Relaxed point defects in FeAl3Si2 (Pbcn)

Each is one defect in a periodic cell, named by the atoms that it adds and removes. Nearby atoms may have rearranged, and its site needn't be the most stable one. Unless it was free, the lattice is the bulk crystal's, which may come from another functional.

One interstitial Cl atom (Al36ClFe12Si24), relaxed in r2SCAN with the lattice free:
73
Lattice="-12.1628 6.1225 0.033 -6.135 12.1377 0.0469 6.1449 -12.1695 -9.5508" pbc="T T T"
Al -5.946 -6.069 -9.512
Al -2.947 -3.125 -9.486
Al 2.208 -6.926 -8.264
Al -5.268 -3.742 -8.317
Al 0.899 -3.856 -8.248
Al -3.883 -0.832 -8.236
Al -5.169 2.189 -8.201
Si -6.971 3.976 -8.199
Si -2.015 -5.081 -8.053
Si -7.037 -1.951 -8.083
Si -2.053 1.03 -8.088
Si -8.078 1.07 -8.079
Al -9.935 5.333 -8.086
Si -0.97 -1.983 -8.025
Fe 0.094 -6.019 -7.198
Fe -9.089 3.1 -7.176
Fe -3.01 -2.945 -7.117
Fe -6.042 0.065 -7.142
Fe -3.042 3.09 -7.138
Fe -12.169 6.199 -7.092
Si 2.152 -5.091 -6.357
Si 0.97 -2.019 -6.281
Si -5.048 -1.941 -6.196
Si -4.019 1.051 -6.219
Si -5.066 4.044 -6.203
Al -0.838 -3.869 -6.123
Al -8.201 -0.786 -6.102
Al -2.216 -0.752 -6.138
Al -6.913 2.195 -6.084
Al -7.807 4.851 -6.124
Si -10.648 7.685 -6.061
Al -13.117 8.345 -6.062
Al -6.048 0.037 -4.764
Al -9.179 2.934 -4.807
Al -3.034 3.044 -4.757
Al -5.911 6.127 -4.772
Al -2.917 -2.86 -4.722
Al -0.157 -0.038 -4.743
Cl -9.116 6.106 -4.741
Al 0.905 -2.18 -3.439
Al -3.895 0.86 -3.427
Al -5.115 3.867 -3.42
Si -7.584 4.527 -3.42
Al -3.853 6.841 -3.376
Al -10.424 7.36 -3.358
Al -11.319 10.017 -3.398
Si -7.048 2.015 -3.333
Si -13.166 8.168 -3.279
Si -14.213 11.161 -3.263
Si -2.086 -0.957 -3.205
Si -7.038 8.108 -3.234
Fe -0.028 -0.03 -2.364
Fe -9.086 3.019 -2.412
Fe -3.027 2.999 -2.377
Fe -6.063 6.013 -2.39
Fe -9.143 9.112 -2.306
Fe -12.19 12.146 -2.34
Si -10.082 5.155 -1.476
Si -5.099 8.072 -1.49
Si -5.059 2.025 -1.445
Si -4.016 5.059 -1.426
Al -8.296 6.878 -1.396
Si -10.153 11.141 -1.403
Al -2.142 0.877 -1.297
Si -11.261 8.235 -1.283
Al -6.968 9.945 -1.267
Al -13.063 10.022 -1.281
Al -6.828 3.815 -1.211
Al -14.349 13.043 -1.246
Al -3.039 3.06 -0.005
Al -6.151 6.143 -0.016
Al -12.188 12.19 0.034
Al -15.285 15.337 0.005
